Relaxed crystal structures

CsMgSb (P213), relaxed in r2SCAN:
{"group": "P2_13", "cell": {"a": 7.829}, "sites": [["Cs", "4a", 0.1145, 0.1145, 0.1145], ["Mg", "4a", 0.3912, 0.3912, 0.3912], ["Sb", "4a", 0.8291, 0.8291, 0.8291]]}

CsMgSb (P4/nmm), relaxed in r2SCAN:
{"group": "P4/nmm", "origin": 2, "cell": {"a": 4.942, "c": 9.014}, "sites": [["Cs", "2c", 0.25, 0.25, 0.6447], ["Mg", "2a", 0.75, 0.25, 0], ["Sb", "2c", 0.25, 0.25, 0.1764]]}

NaBeSb (P213), relaxed in r2SCAN:
{"group": "P2_13", "cell": {"a": 6.6}, "sites": [["Na", "4a", 0.1064, 0.1064, 0.1064], ["Be", "4a", 0.4031, 0.4031, 0.4031], ["Sb", "4a", 0.8091, 0.8091, 0.8091]]}

KCaSb (F-43m), relaxed in r2SCAN:
{"group": "F-43m", "cell": {"a": 7.529}, "sites": [["K", "4a", 0, 0, 0], ["Ca", "4c", 0.25, 0.25, 0.25], ["Sb", "4b", 0.5, 0.5, 0.5]]}
